Relaxed structures: P63/mmc AuSn(10-10) on P6/mmm SrPd5(10-10)

4 cells of AuSn(10-10) on 4 of SrPd5(10-10), with [1-21-3] along [1-213]; the film is strained by +1.5% and −3.7% in the plane and +2.0% along its normal. The learned potential PET-MAD placed the film on the substrate, for up to three pairs of terminations. DFT then relaxed up to 6 Å on each side of the interface, with the rest of the substrate held and the rest of the film rigid, and the same atoms of each slab alone.

The interface (32 Au, 60 Pd, 32 Sn and 12 Sr atoms), relaxed in r2SCAN+rVV10:
136
Lattice="4.3904 5.3874 0 -8.7808 10.7747 0 0 0 40.32" pbc="T T F"
Pd -2.196 5.386 6.506
Pd 2.195 5.386 6.506
Pd -6.586 10.773 6.506
Pd -2.196 10.773 6.506
Sr 0.002 2.695 6.65
Sr -4.389 8.082 6.65
Sr 0.002 8.082 6.65
Sr -4.389 13.469 6.65
Pd 0.001 -0.001 8.058
Pd -4.39 5.387 8.058
Pd 0.001 5.387 8.058
Pd -4.39 10.774 8.058
Pd -2.193 4.037 8.831
Pd 2.197 4.037 8.831
Pd -2.195 6.734 8.833
Pd 2.196 6.734 8.833
Pd -6.583 9.425 8.831
Pd -2.193 9.425 8.831
Pd -6.585 12.121 8.833
Pd -2.195 12.121 8.833
Pd 0.001 2.694 9.647
Pd -4.39 8.081 9.647
Pd 0.001 8.081 9.647
Pd -4.39 13.469 9.647
Sr 0.002 0.002 11.17
Pd 2.194 2.692 11.164
Sr -4.388 5.389 11.17
Sr 0.002 5.389 11.17
Pd -2.196 8.079 11.164
Pd 2.194 8.079 11.164
Sr -4.388 10.776 11.17
Pd -2.196 13.466 11.164
Pd 0 2.694 12.706
Pd -4.39 8.081 12.706
Pd 0 8.081 12.706
Pd -4.39 13.468 12.706
Pd -2.195 4.04 13.484
Pd 2.195 4.04 13.484
Pd -2.195 6.734 13.484
Pd 2.195 6.734 13.484
Pd -6.586 9.428 13.484
Pd -2.195 9.428 13.484
Pd -6.586 12.122 13.484
Pd -2.195 12.122 13.484
Pd -4.372 5.399 14.236
Pd 4.383 5.377 14.155
Pd 0.02 5.399 14.269
Pd -4.411 10.804 14.277
Sr 0.07 2.692 15.721
Sr -0.136 8.134 15.741
Pd 2.306 5.259 15.824
Pd -2.164 5.357 15.838
Sr -4.413 8.061 15.812
Pd -2.156 10.854 15.803
Pd -6.756 10.79 15.854
Sr -4.377 13.562 15.936
Pd -4.436 10.726 17.043
Pd -4.328 5.391 17.223
Pd 0.039 5.529 17.202
Pd -0.052 0.086 17.684
Pd 2.191 7.108 17.655
Pd -2.211 9.556 18.195
Pd -6.476 12.199 18.239
Pd -2.194 6.869 18.288
Pd -6.582 9.502 18.276
Pd -2.224 12.224 18.283
Pd 2.036 4.237 18.413
Pd -1.952 4.233 18.521
Pd 0.112 8.361 18.912
Sn 0.108 2.521 19.079
Pd -4.357 8.266 19.143
Pd -4.538 13.706 19.375
Sn -4.261 10.963 19.557
Sn -0.192 10.913 19.742
Sn -0.112 5.906 19.804
Pd 2.514 6.537 20.208
Au -8.075 10.724 20.381
Au -6.607 8.167 20.809
Au -1.951 8.624 20.841
Au 1.882 4.016 21.234
Au -1.004 3.78 21.324
Au -5.95 12.113 21.402
Au 0.75 8.175 21.635
Au -4.191 7.308 21.791
Sn -4.439 14.182 22.316
Sn -3.989 9.999 22.521
Sn -2.796 5.267 22.761
Sn 2.828 6.578 22.759
Sn -1.893 12.48 23.539
Sn -1.013 8.367 23.63
Sn -7.164 11.183 23.639
Sn 0.505 4.304 23.674
Au -5.344 9.348 25.028
Au -3.698 14.204 25.043
Au -0.365 2.024 25.114
Au -1.501 6.036 25.098
Au 1.204 6.715 25.06
Au -2.65 10.185 25.062
Au 0.094 10.652 25.095
Au -6.388 13.433 25.118
Sn -2.343 3.685 26.389
Sn 3.145 5.032 26.389
Sn -3.44 7.726 26.389
Sn -4.538 11.766 26.389
Sn 0.951 2.337 27.552
Sn -0.146 6.377 27.552
Sn -6.732 9.071 27.552
Sn -1.244 10.418 27.552
Au -0.967 4.021 28.883
Au 1.777 4.695 28.883
Au -4.809 7.389 28.883
Au -2.065 8.062 28.883
Au 0.679 8.736 28.883
Au -8.65 10.755 28.883
Au -5.906 11.429 28.883
Au -3.162 12.102 28.883
Sn -2.89 5.705 30.146
Sn 2.598 7.052 30.146
Sn -3.987 9.745 30.146
Sn -5.085 13.786 30.146
Sn 0.404 4.362 31.398
Sn -0.694 8.403 31.398
Sn -7.279 11.097 31.398
Sn -1.791 12.444 31.398
Au -0.407 1.996 32.611
Au -4.279 5.382 32.613
Au -1.505 6.037 32.611
Au 1.209 6.729 32.613
Au -5.376 9.423 32.613
Au -2.603 10.077 32.611
Au -6.474 13.463 32.613
Au -3.7 14.118 32.611
Sn -2.346 3.69 33.851
Sn 3.142 5.037 33.851
Sn -3.443 7.731 33.851
Sn -4.541 11.771 33.851

The strained slab of P63/mmc AuSn(10-10) alone (32 Au and 32 Sn atoms), relaxed in r2SCAN+rVV10:
64
Lattice="4.3904 5.3874 0 -8.7808 10.7747 0 0 0 26.88" pbc="T T F"
Sn 0.954 2.357 6.555
Sn -0.144 6.397 6.555
Sn -6.73 9.091 6.555
Sn -1.242 10.438 6.555
Au -0.977 4.052 7.803
Au 1.785 4.701 7.804
Au -4.8 7.394 7.804
Au -2.075 8.093 7.803
Au 0.688 8.741 7.804
Au -8.66 10.786 7.803
Au -5.898 11.435 7.804
Au -3.172 12.133 7.803
Sn -2.888 5.723 8.984
Sn 2.6 7.07 8.984
Sn -3.985 9.764 8.984
Sn -5.083 13.804 8.984
Sn 0.406 4.371 10.277
Sn -0.692 8.412 10.277
Sn -7.277 11.105 10.277
Sn -1.789 12.452 10.277
Au -0.425 2.001 11.536
Au -4.25 5.394 11.535
Au -1.523 6.042 11.536
Au 1.238 6.74 11.535
Au -5.347 9.434 11.535
Au -2.62 10.082 11.536
Au -6.445 13.475 11.535
Au -3.718 14.123 11.536
Sn -2.338 3.696 12.849
Sn 3.15 5.043 12.849
Sn -3.435 7.737 12.849
Sn -4.533 11.778 12.849
Sn 0.957 2.348 14.012
Sn -0.141 6.388 14.012
Sn -6.727 9.082 14.012
Sn -1.239 10.429 14.012
Au -0.962 4.033 15.344
Au 1.782 4.706 15.344
Au -4.803 7.4 15.344
Au -2.06 8.073 15.344
Au 0.685 8.747 15.344
Au -8.645 10.767 15.344
Au -5.901 11.441 15.344
Au -3.157 12.114 15.344
Sn -2.885 5.716 16.607
Sn 2.603 7.063 16.607
Sn -3.982 9.757 16.607
Sn -5.08 13.797 16.607
Sn 0.409 4.374 17.859
Sn -0.689 8.414 17.859
Sn -7.274 11.108 17.859
Sn -1.786 12.455 17.859
Au -0.402 2.008 19.072
Au -4.274 5.394 19.073
Au -1.5 6.048 19.072
Au 1.215 6.74 19.073
Au -5.371 9.434 19.073
Au -2.598 10.089 19.072
Au -6.469 13.475 19.073
Au -3.695 14.129 19.072
Sn -2.341 3.701 20.311
Sn 3.148 5.048 20.311
Sn -3.438 7.742 20.311
Sn -4.536 11.782 20.311

The interface (32 Au, 60 Pd, 32 Sn and 12 Sr atoms), relaxed in r2SCAN+rVV10:
136
Lattice="4.3904 5.3874 0 -8.7808 10.7747 0 0 0 40.96" pbc="T T F"
Pd 0.001 5.384 6.673
Pd -4.39 10.771 6.673
Pd 0.001 10.771 6.673
Pd -4.39 16.159 6.673
Pd -2.192 4.053 7.266
Pd 2.198 4.053 7.266
Pd -2.193 6.715 7.27
Pd 2.197 6.715 7.27
Pd -6.583 9.441 7.266
Pd -2.192 9.441 7.266
Pd -6.584 12.103 7.27
Pd -2.193 12.102 7.27
Pd 0.002 2.691 7.901
Pd -4.388 8.079 7.901
Pd 0.002 8.079 7.901
Pd -4.388 13.466 7.901
Pd -2.195 2.693 9.581
Pd 2.195 2.693 9.581
Sr -0.006 5.388 9.592
Sr 4.385 5.388 9.592
Pd -6.585 8.08 9.581
Pd -2.195 8.08 9.581
Sr -4.396 10.775 9.592
Sr -0.006 10.775 9.592
Pd 0.001 2.692 11.132
Pd -4.39 8.08 11.132
Pd 0.001 8.08 11.132
Pd -4.39 13.467 11.132
Pd -2.195 4.04 11.899
Pd 2.195 4.04 11.899
Pd -2.195 6.734 11.899
Pd 2.195 6.734 11.899
Pd -6.586 9.428 11.899
Pd -2.195 9.428 11.899
Pd -6.586 12.122 11.899
Pd -2.195 12.122 11.899
Pd 0 0 12.676
Pd -4.39 5.387 12.676
Pd 0 5.387 12.676
Pd -4.39 10.775 12.676
Sr -0.023 2.705 14.18
Pd -2.219 5.359 14.229
Pd 2.204 5.414 14.231
Sr -4.388 8.033 14.246
Pd -6.628 10.775 14.2
Pd -2.134 10.775 14.22
Sr -4.387 13.514 14.243
Sr 0 8.09 14.262
Pd -4.379 10.761 15.517
Pd 0.023 0.065 15.794
Pd -0.001 5.371 15.756
Pd -0.034 10.78 15.865
Pd -2.184 6.712 16.524
Pd -6.525 9.443 16.541
Pd -2.276 9.361 16.548
Pd -6.513 12.203 16.494
Pd -2.226 4.058 16.605
Pd 2.234 4.092 16.565
Pd 2.187 6.766 16.591
Pd -2.284 12.161 16.572
Pd 0.033 2.738 17.187
Pd -0.032 8.071 17.442
Pd -4.378 7.941 17.52
Pd -4.352 13.702 17.487
Sr -4.594 10.876 18.341
Sr 0.357 5.282 18.814
Sr -0.86 10.701 18.829
Sr -8.545 11.007 18.852
Pd 2.166 2.711 18.959
Pd -2.022 2.769 18.957
Pd -2.207 7.264 19.086
Pd -6.553 8.254 19.1
Sn -4.129 8.52 20.348
Au 0.046 8.144 20.388
Sn -4.437 13.261 20.425
Sn -2.492 4.906 20.54
Sn 2.408 6.757 21.231
Au -5.678 10.783 21.45
Au 2.242 3.999 21.486
Au -2.941 11.071 21.506
Au -0.452 3.518 21.759
Au -4.654 6.362 21.924
Au -1.966 7.23 21.97
Au -3.857 15.448 21.991
Sn 1.362 1.716 22.959
Sn -6.428 8.218 23.043
Sn 0.171 5.838 23.084
Sn -1.058 9.483 23.098
Sn -1.96 2.854 24.111
Sn -4.254 10.909 24.089
Sn 3.391 4.203 24.248
Sn -3.229 6.867 24.376
Au -0.119 1.195 25.505
Au -5.123 8.615 25.55
Au 0.439 9.804 25.479
Au -6.168 12.59 25.509
Au -3.45 13.246 25.526
Au -1.228 5.198 25.57
Au 1.527 5.891 25.553
Au -2.379 9.292 25.578
Sn 0.665 3.516 26.854
Sn -0.432 7.557 26.854
Sn -7.018 10.25 26.854
Sn -1.53 11.597 26.854
Sn -2.626 4.861 28.017
Sn 2.862 6.208 28.017
Sn -3.724 8.902 28.017
Sn -4.821 12.942 28.017
Au -0.703 3.179 29.348
Au 2.041 3.852 29.348
Au -4.545 6.546 29.348
Au -1.801 7.22 29.348
Au 0.943 7.893 29.348
Au -5.642 10.586 29.348
Au -2.898 11.26 29.348
Au -3.996 15.301 29.348
Sn 1.216 1.495 30.611
Sn 0.118 5.536 30.611
Sn -6.467 8.23 30.611
Sn -0.979 9.576 30.611
Sn -2.076 2.847 31.863
Sn 3.412 4.193 31.863
Sn -3.174 6.887 31.863
Sn -4.271 10.928 31.863
Au -0.173 1.173 33.078
Au -1.271 5.213 33.078
Au 1.503 5.868 33.076
Au -5.083 8.561 33.076
Au -2.368 9.254 33.078
Au 0.405 9.908 33.076
Au -6.18 12.602 33.076
Au -3.466 13.294 33.078
Sn 0.662 3.521 34.316
Sn -0.435 7.561 34.316
Sn -7.021 10.255 34.316
Sn -1.533 11.602 34.316
